Relaxed structures from a DFT study of Ni(CH3CH(CH3)NCHCHNC(CH3)CH3) adsorbed on Ni(111)

They can include metastable forms and reference structures, such as a clean host or a free molecule. Learned potentials proposed many of the starting structures, and made any amorphous part.

A slab (C8H15N2Ni101, net moment 63.4 μB), relaxed in rev-vdW-DF2 with the first 50 atoms held:
126
Lattice="12.3637 0 0 -6.1818 10.7072 0 0 0 25" pbc="T T F"
Ni 0 0 6
Ni 2.473 0 6
Ni 4.946 0 6
Ni 7.418 0 6
Ni 9.891 0 6
Ni -1.236 2.141 6
Ni 1.236 2.141 6
Ni 3.709 2.141 6
Ni 6.182 2.141 6
Ni 8.655 2.141 6
Ni -2.473 4.283 6
Ni 0 4.283 6
Ni 2.473 4.283 6
Ni 4.946 4.283 6
Ni 7.418 4.283 6
Ni -3.709 6.424 6
Ni -1.236 6.424 6
Ni 1.236 6.424 6
Ni 3.709 6.424 6
Ni 6.182 6.424 6
Ni -4.946 8.566 6
Ni -2.473 8.566 6
Ni 0 8.566 6
Ni 2.473 8.566 6
Ni 4.946 8.566 6
Ni 0 1.428 8.019
Ni 2.473 1.428 8.019
Ni 4.946 1.428 8.019
Ni 7.418 1.428 8.019
Ni 9.891 1.428 8.019
Ni -1.236 3.569 8.019
Ni 1.236 3.569 8.019
Ni 3.709 3.569 8.019
Ni 6.182 3.569 8.019
Ni 8.655 3.569 8.019
Ni -2.473 5.71 8.019
Ni 0 5.71 8.019
Ni 2.473 5.71 8.019
Ni 4.946 5.71 8.019
Ni 7.418 5.71 8.019
Ni -3.709 7.852 8.019
Ni -1.236 7.852 8.019
Ni 1.236 7.852 8.019
Ni 3.709 7.852 8.019
Ni 6.182 7.852 8.019
Ni -4.946 9.993 8.019
Ni -2.473 9.993 8.019
Ni 0 9.993 8.019
Ni 2.473 9.993 8.019
Ni 4.946 9.993 8.019
Ni 1.23 0.718 10.025
Ni 8.657 0.714 10.024
Ni 2.491 2.848 10.042
Ni 7.409 2.849 10.026
Ni 0.006 2.857 10.021
Ni 9.892 2.855 10.021
Ni -1.237 4.997 10.026
Ni 1.239 4.998 10.025
Ni 3.714 4.999 10.025
Ni 6.18 4.991 10.03
Ni 8.652 4.992 10.028
Ni -2.471 7.127 10.008
Ni -0.002 7.144 10.034
Ni 2.475 7.139 10.032
Ni 4.953 7.143 10.032
Ni 7.42 7.139 10.031
Ni -3.706 9.287 10.024
Ni 1.236 9.28 10.03
Ni 3.715 9.284 10.029
Ni 3.709 0.711 10.085
Ni 6.163 0.706 10.058
Ni 11.144 0.709 10.052
Ni 4.922 2.842 10.06
Ni -1.234 9.306 10.058
Ni 6.193 9.297 10.06
Ni 7.453 -0.001 12.013
Ni 9.893 0.001 12.026
Ni 1.218 2.213 11.992
Ni 6.2 2.168 12.008
Ni 8.663 2.151 12.014
Ni 11.113 2.159 12.007
Ni -0.009 4.31 12.018
Ni 2.476 4.327 12.013
Ni 4.946 4.304 12.028
Ni 7.42 4.287 12.028
Ni 9.889 4.282 12.028
Ni -1.235 6.412 12.03
Ni 1.241 6.433 12.032
Ni 3.712 6.435 12.033
Ni 6.179 6.418 12.028
Ni 8.659 6.402 12.032
Ni -2.455 8.483 11.969
Ni 7.426 8.52 12.033
Ni 0.015 8.554 12.036
Ni 2.481 8.565 12.03
Ni 4.938 8.562 12.023
Ni -3.826 10.695 12.03
Ni 12.33 0.012 12.226
Ni 3.699 2.153 12.207
Ni -1.165 10.705 12.258
Ni -2.76 9.674 13.896
N 2.018 0.322 13.952
C 2.616 1.602 13.989
C 4.052 1.621 14.119
C 0.605 0.144 14.153
N 4.722 0.371 14.163
H 7.576 0.781 14.329
H -0.053 2.248 14.372
H 2.048 2.442 14.399
H 7.08 8.689 14.396
H 0.484 9.125 14.538
H 4.51 2.458 14.659
H 5.446 9.268 14.812
C 6.515 9.523 14.849
C -0.112 1.274 14.883
H 11.187 1.023 14.977
H 6.672 2.173 14.974
C 6.929 1.119 15.16
C 5.702 0.22 15.279
C -0.084 9.465 15.423
H -0.971 8.814 15.525
H 0.309 1.386 15.904
H -5.542 9.601 15.912
H 7.518 1.072 16.089
H 5.142 0.519 16.187
H 0.547 9.326 16.313

A slab (C8H15N2Ni101, net moment 64.1 μB), relaxed in rev-vdW-DF2 with the first 50 atoms held:
126
Lattice="12.3637 0 0 -6.1818 10.7072 0 0 0 25" pbc="T T F"
Ni 0 0 6
Ni 2.473 0 6
Ni 4.946 0 6
Ni 7.418 0 6
Ni 9.891 0 6
Ni -1.236 2.141 6
Ni 1.236 2.141 6
Ni 3.709 2.141 6
Ni 6.182 2.141 6
Ni 8.655 2.141 6
Ni -2.473 4.283 6
Ni 0 4.283 6
Ni 2.473 4.283 6
Ni 4.946 4.283 6
Ni 7.418 4.283 6
Ni -3.709 6.424 6
Ni -1.236 6.424 6
Ni 1.236 6.424 6
Ni 3.709 6.424 6
Ni 6.182 6.424 6
Ni -4.946 8.566 6
Ni -2.473 8.566 6
Ni 0 8.566 6
Ni 2.473 8.566 6
Ni 4.946 8.566 6
Ni 0 1.428 8.019
Ni 2.473 1.428 8.019
Ni 4.946 1.428 8.019
Ni 7.418 1.428 8.019
Ni 9.891 1.428 8.019
Ni -1.236 3.569 8.019
Ni 1.236 3.569 8.019
Ni 3.709 3.569 8.019
Ni 6.182 3.569 8.019
Ni 8.655 3.569 8.019
Ni -2.473 5.71 8.019
Ni 0 5.71 8.019
Ni 2.473 5.71 8.019
Ni 4.946 5.71 8.019
Ni 7.418 5.71 8.019
Ni -3.709 7.852 8.019
Ni -1.236 7.852 8.019
Ni 1.236 7.852 8.019
Ni 3.709 7.852 8.019
Ni 6.182 7.852 8.019
Ni -4.946 9.993 8.019
Ni -2.473 9.993 8.019
Ni 0 9.993 8.019
Ni 2.473 9.993 8.019
Ni 4.946 9.993 8.019
Ni 1.233 0.712 10.022
Ni 3.7 0.715 9.998
Ni 6.194 0.712 10.02
Ni 8.657 0.711 10.03
Ni 11.127 0.714 10.03
Ni 4.956 2.848 10.042
Ni 7.416 2.849 10.045
Ni -0.006 2.856 10.029
Ni 2.47 2.854 10.026
Ni 9.887 2.853 10.036
Ni -1.239 5.008 10.042
Ni 1.234 4.993 10.027
Ni 3.711 4.99 10.034
Ni 6.183 4.993 10.036
Ni 8.655 4.994 10.033
Ni 2.474 7.138 10.026
Ni 4.947 7.137 10.031
Ni 7.419 7.137 10.028
Ni 3.712 9.281 10.026
Ni 6.191 9.28 10.029
Ni 0 7.149 10.052
Ni -2.472 7.154 10.061
Ni -3.683 9.264 10.064
Ni -1.232 9.258 10.061
Ni 1.225 9.277 10.062
Ni 4.898 0.057 11.926
Ni 2.442 0.018 11.991
Ni 9.893 0.006 12.028
Ni 12.353 0.003 12.029
Ni 1.222 2.148 12.025
Ni 8.652 2.138 12.041
Ni 11.123 2.142 12.034
Ni 3.688 2.159 12.015
Ni -0.006 4.276 12.033
Ni 2.47 4.276 12.035
Ni 4.944 4.276 12.038
Ni 7.405 4.27 12.039
Ni 9.88 4.272 12.036
Ni -1.256 6.4 12.04
Ni 1.257 6.387 12.006
Ni 3.719 6.412 12.026
Ni 6.174 6.418 12.034
Ni 8.621 6.401 12.016
Ni 2.513 8.563 12.013
Ni 4.955 8.564 12.026
Ni 7.4 8.56 12.026
Ni 7.44 0.019 12.063
Ni 6.177 2.122 12.093
Ni 0.073 8.533 12.179
Ni -2.494 8.574 12.259
Ni -0.273 10.376 13.913
C -1.528 7.973 14.024
H 2.586 8.299 14.146
N -0.193 8.444 14.076
H -1.7 6.919 14.301
C -2.568 8.933 14.262
H -3.532 8.585 14.645
H -4.846 10.591 14.556
H 0.774 6.678 14.704
N -2.095 10.217 14.667
H 3.386 2.487 14.947
C 0.678 7.729 15.052
C 2.054 8.367 15.115
C 3.31 0.382 15.242
H 4.949 1.767 15.42
H 1.983 9.434 15.386
C 1.858 0.124 15.505
C 3.864 1.721 15.589
H 1.375 1.003 15.946
H 2.678 7.851 15.86
H -4.469 9.972 16.18
H -0.955 7.252 16.446
C 0.027 7.745 16.44
H 3.631 1.986 16.633
H -0.104 8.782 16.787
H 0.673 7.219 17.157

A slab (C8H15N2Ni101, net moment 63.5 μB), relaxed in rev-vdW-DF2 with the first 50 atoms held:
126
Lattice="12.3637 0 0 -6.1818 10.7072 0 0 0 25" pbc="T T F"
Ni 0 0 6
Ni 2.473 0 6
Ni 4.946 0 6
Ni 7.418 0 6
Ni 9.891 0 6
Ni -1.236 2.141 6
Ni 1.236 2.141 6
Ni 3.709 2.141 6
Ni 6.182 2.141 6
Ni 8.655 2.141 6
Ni -2.473 4.283 6
Ni 0 4.283 6
Ni 2.473 4.283 6
Ni 4.946 4.283 6
Ni 7.418 4.283 6
Ni -3.709 6.424 6
Ni -1.236 6.424 6
Ni 1.236 6.424 6
Ni 3.709 6.424 6
Ni 6.182 6.424 6
Ni -4.946 8.566 6
Ni -2.473 8.566 6
Ni 0 8.566 6
Ni 2.473 8.566 6
Ni 4.946 8.566 6
Ni 0 1.428 8.019
Ni 2.473 1.428 8.019
Ni 4.946 1.428 8.019
Ni 7.418 1.428 8.019
Ni 9.891 1.428 8.019
Ni -1.236 3.569 8.019
Ni 1.236 3.569 8.019
Ni 3.709 3.569 8.019
Ni 6.182 3.569 8.019
Ni 8.655 3.569 8.019
Ni -2.473 5.71 8.019
Ni 0 5.71 8.019
Ni 2.473 5.71 8.019
Ni 4.946 5.71 8.019
Ni 7.418 5.71 8.019
Ni -3.709 7.852 8.019
Ni -1.236 7.852 8.019
Ni 1.236 7.852 8.019
Ni 3.709 7.852 8.019
Ni 6.182 7.852 8.019
Ni -4.946 9.993 8.019
Ni -2.473 9.993 8.019
Ni 0 9.993 8.019
Ni 2.473 9.993 8.019
Ni 4.946 9.993 8.019
Ni 1.237 0.708 10.031
Ni 3.715 0.709 10.029
Ni 6.191 0.715 10.034
Ni 8.656 0.72 10.034
Ni 11.128 0.71 10.028
Ni 4.95 2.837 10.008
Ni 0.001 2.855 10.031
Ni 2.477 2.856 10.036
Ni 9.887 2.859 10.028
Ni -1.242 4.998 10.033
Ni 1.238 4.995 10.035
Ni 3.709 5.002 10.035
Ni 6.187 4.976 10.017
Ni 0.001 7.136 10.035
Ni 2.472 7.138 10.035
Ni 7.441 7.14 10.002
Ni 4.915 7.164 10.008
Ni -3.704 9.279 10.026
Ni -1.229 9.275 10.03
Ni 1.244 9.28 10.034
Ni 7.42 2.884 10.075
Ni 8.636 5.003 10.081
Ni -2.483 7.127 10.058
Ni 3.722 9.277 10.061
Ni 6.173 9.259 10.072
Ni 6.161 6.488 11.84
Ni 0.003 0.015 12.021
Ni 2.482 0.007 12.024
Ni 9.89 0.008 12.03
Ni -1.233 2.143 12.024
Ni 1.234 2.143 12.032
Ni 3.701 2.125 12.028
Ni 6.172 2.13 12.027
Ni 8.654 2.141 12.03
Ni 4.898 4.22 11.992
Ni -2.459 4.278 12.016
Ni 0 4.282 12.033
Ni 2.462 4.277 12.049
Ni -1.222 6.426 12.032
Ni 1.245 6.42 12.034
Ni -4.908 8.579 12.028
Ni -2.447 8.579 12.024
Ni 0.012 8.566 12.034
Ni 2.479 8.56 12.026
Ni -1.229 10.704 12.033
Ni 1.241 10.704 12.034
Ni 3.726 6.394 12.075
Ni -3.708 6.437 12.19
Ni 7.395 4.305 12.282
Ni 4.941 8.585 12.285
Ni 5.511 5.553 13.793
N 7.329 4.925 14.115
C 8.135 6.117 14.137
C 7.407 7.347 14.315
H 8.963 2.587 14.443
N 6.054 7.284 14.381
C 5.232 8.435 14.351
H -5.602 10.036 14.352
H 6.446 2.31 14.516
H -4.416 8.271 14.55
H -3.253 6.042 14.637
H 3.445 7.218 14.66
H 3.173 8.977 14.793
H 5.128 10.533 14.834
C 5.857 9.713 14.893
C 3.885 8.166 15.006
H 9.753 4.038 15.11
C 8.923 3.331 15.26
C 7.557 4.015 15.28
C 6.431 2.996 15.383
H 5.442 3.483 15.411
H 6.129 9.569 15.959
H 4.02 8.103 16.105
H 9.091 2.806 16.213
H 7.511 4.677 16.168
H 6.548 2.394 16.297

A slab (C8H15N2Ni101, net moment 64.1 μB), relaxed in rev-vdW-DF2 with the first 50 atoms held:
126
Lattice="12.3637 0 0 -6.1818 10.7072 0 0 0 25" pbc="T T F"
Ni 0 0 6
Ni 2.473 0 6
Ni 4.946 0 6
Ni 7.418 0 6
Ni 9.891 0 6
Ni -1.236 2.141 6
Ni 1.236 2.141 6
Ni 3.709 2.141 6
Ni 6.182 2.141 6
Ni 8.655 2.141 6
Ni -2.473 4.283 6
Ni 0 4.283 6
Ni 2.473 4.283 6
Ni 4.946 4.283 6
Ni 7.418 4.283 6
Ni -3.709 6.424 6
Ni -1.236 6.424 6
Ni 1.236 6.424 6
Ni 3.709 6.424 6
Ni 6.182 6.424 6
Ni -4.946 8.566 6
Ni -2.473 8.566 6
Ni 0 8.566 6
Ni 2.473 8.566 6
Ni 4.946 8.566 6
Ni 0 1.428 8.019
Ni 2.473 1.428 8.019
Ni 4.946 1.428 8.019
Ni 7.418 1.428 8.019
Ni 9.891 1.428 8.019
Ni -1.236 3.569 8.019
Ni 1.236 3.569 8.019
Ni 3.709 3.569 8.019
Ni 6.182 3.569 8.019
Ni 8.655 3.569 8.019
Ni -2.473 5.71 8.019
Ni 0 5.71 8.019
Ni 2.473 5.71 8.019
Ni 4.946 5.71 8.019
Ni 7.418 5.71 8.019
Ni -3.709 7.852 8.019
Ni -1.236 7.852 8.019
Ni 1.236 7.852 8.019
Ni 3.709 7.852 8.019
Ni 6.182 7.852 8.019
Ni -4.946 9.993 8.019
Ni -2.473 9.993 8.019
Ni 0 9.993 8.019
Ni 2.473 9.993 8.019
Ni 4.946 9.993 8.019
Ni 1.239 0.713 10.031
Ni 3.71 0.713 10.03
Ni 11.129 0.714 10.028
Ni 0.002 2.856 10.028
Ni 2.481 2.854 10.031
Ni -1.233 4.994 10.028
Ni 1.235 4.996 10.03
Ni 3.705 4.994 10.022
Ni 6.169 4.998 9.994
Ni 8.668 4.996 10.016
Ni -2.475 7.132 10.045
Ni -0.003 7.137 10.035
Ni 2.466 7.138 10.026
Ni 4.942 7.137 10.023
Ni 7.429 7.13 10.041
Ni -3.707 9.276 10.036
Ni -1.236 9.278 10.034
Ni 1.232 9.291 10.037
Ni 3.707 9.279 10.027
Ni 6.185 9.274 10.034
Ni 6.181 0.733 10.066
Ni 8.655 0.726 10.054
Ni 4.972 2.839 10.068
Ni 7.423 2.83 10.065
Ni 9.878 2.85 10.066
Ni 7.367 4.339 11.913
Ni -1.194 2.138 12.02
Ni 1.244 2.139 12.031
Ni 3.69 2.135 12.028
Ni 0.002 4.287 12.029
Ni 2.461 4.285 12.029
Ni 4.912 4.302 11.992
Ni -1.238 6.421 12.04
Ni 1.232 6.424 12.033
Ni 3.694 6.432 12.023
Ni 6.161 6.442 12.01
Ni -2.484 8.553 12.04
Ni -0.01 8.557 12.035
Ni 2.464 8.555 12.022
Ni 4.946 8.557 12.026
Ni 7.419 8.558 12.038
Ni -6.169 10.695 12.028
Ni -3.716 10.701 12.035
Ni -1.266 10.688 12.023
Ni 1.22 10.685 12.026
Ni 3.733 10.675 12.013
Ni -2.447 4.299 12.053
Ni 8.651 6.402 12.094
Ni 8.732 2.105 12.207
Ni 6.16 2.156 12.295
Ni 8.383 4.001 13.889
C 7.052 1.638 14.088
N 8.409 2.065 14.091
C 6.058 2.644 14.303
H 3.943 10.478 14.279
H 6.842 0.607 14.404
H -1.179 2.083 14.431
H 3.841 4.397 14.553
H 5.073 2.35 14.675
N 6.577 3.919 14.673
H 5.992 6.929 14.905
H 2.357 10.145 15.029
C 9.468 0.017 15.138
C 9.232 1.522 15.21
C 5.833 4.832 15.232
C 10.546 2.283 15.311
H 10.383 3.374 15.362
H 7.524 6.156 15.394
C 4.373 4.635 15.498
C 6.438 6.153 15.56
H 3.924 5.541 15.92
H 8.636 1.735 16.122
H 3.796 10.383 16.053
H 11.098 1.971 16.21
H 4.194 3.796 16.19
H 6.212 6.442 16.599
